Relaxed structures: AlAs0.75Sb0.25/AlAs on AlAs(001)

Each layer is strained to the substrate's lattice, and an alloy is one quasirandom cell.

A superlattice of the two layers (Al48As42Sb6), relaxed in r2SCAN:
96
Lattice="8.0115 0 0 0 8.0115 0 0 0 34.714" pbc="T T T"
Al 0.081 3.981 0.646
Al 8.006 0.028 0.742
Al 3.919 4.006 0.686
Al 4.013 0.003 0.78
As 1.985 0.024 2.165
As 6.03 0.034 2.215
As 1.98 3.979 2.162
Sb 6.025 3.988 2.217
Al 1.919 6.009 3.533
Al 1.995 1.998 3.631
Al 6.127 6.116 3.701
Al 6.012 1.913 3.793
As 0.058 1.988 5.143
As 3.944 1.985 5.135
As 0.079 6.024 5.141
Sb 3.963 6.018 5.136
Al 0.118 0.002 6.582
Al 0.1 4.004 6.564
Al 3.882 0.096 6.67
Al 3.899 3.902 6.651
Sb 6.026 0.012 8.144
Sb 6.027 3.992 8.146
As 1.976 0.014 8.155
As 1.977 3.992 8.15
Al 1.987 1.989 9.588
Al 1.999 6.022 9.572
Al 6.02 2.002 9.803
Al 6.004 6.008 9.784
As 0.067 1.983 11.1
As 3.938 1.984 11.102
As 0.062 6.029 11.103
As 3.935 6.029 11.103
Al 0.118 3.991 12.47
Al 3.876 4.007 12.491
Al 0.033 0.017 12.553
Al 3.97 0.001 12.572
As 1.987 0.018 14.022
As 6.023 0.03 13.961
As 1.983 3.982 14.028
Sb 6.016 3.991 13.976
Al 1.912 6.01 15.4
Al 6.008 1.907 15.543
Al 1.997 1.994 15.487
Al 6.116 6.12 15.456
As 0.013 1.982 16.942
As 3.989 1.977 16.945
Sb 3.998 6.023 16.948
As 0.023 6.028 16.952
Al 0.022 0.006 18.395
Al 4.012 3.902 18.448
Al 8.008 3.998 18.356
Al 3.986 0.093 18.49
As 6.034 0.018 19.835
As 1.98 3.985 19.823
As 6.035 3.984 19.828
As 1.978 0.02 19.874
Al 2.001 5.997 21.243
Al 6.012 6.006 21.233
Al 1.978 2.014 21.283
Al 6.036 2.002 21.271
As 4.01 2.006 22.664
As 8.01 2.006 22.713
As 4.009 6.005 22.656
As 8.01 6.005 22.665
Al 4.009 4.007 24.085
Al 8.011 4.016 24.103
Al 0.001 8 24.099
Al 4.007 8.01 24.081
As 2.008 4.009 25.509
As 6.005 4.009 25.509
As 2.008 8.008 25.509
As 6.005 8.008 25.509
Al 2.005 2.004 26.925
Al 6.009 2.005 26.922
Al 2.006 6.008 26.929
Al 6.007 6.006 26.927
As 4.009 2.008 28.343
As 8.01 2.008 28.342
As 4.009 6.004 28.342
As 8.01 6.004 28.343
Al 4.015 8.009 29.747
Al 8.004 0 29.752
Al 0.002 4.007 29.771
Al 4.005 4.009 29.766
As 2.007 8.008 31.143
As 2.007 4.011 31.192
As 6.006 4.011 31.188
As 6.006 8.008 31.179
Al 2.016 1.978 32.572
Al 5.999 2.001 32.594
Al 2.004 6.036 32.591
Al 6.008 6.012 32.612
As 0.012 1.977 33.971
As 3.997 1.98 34.02
As 0.011 6.035 34.021
As 3.995 6.035 34.027
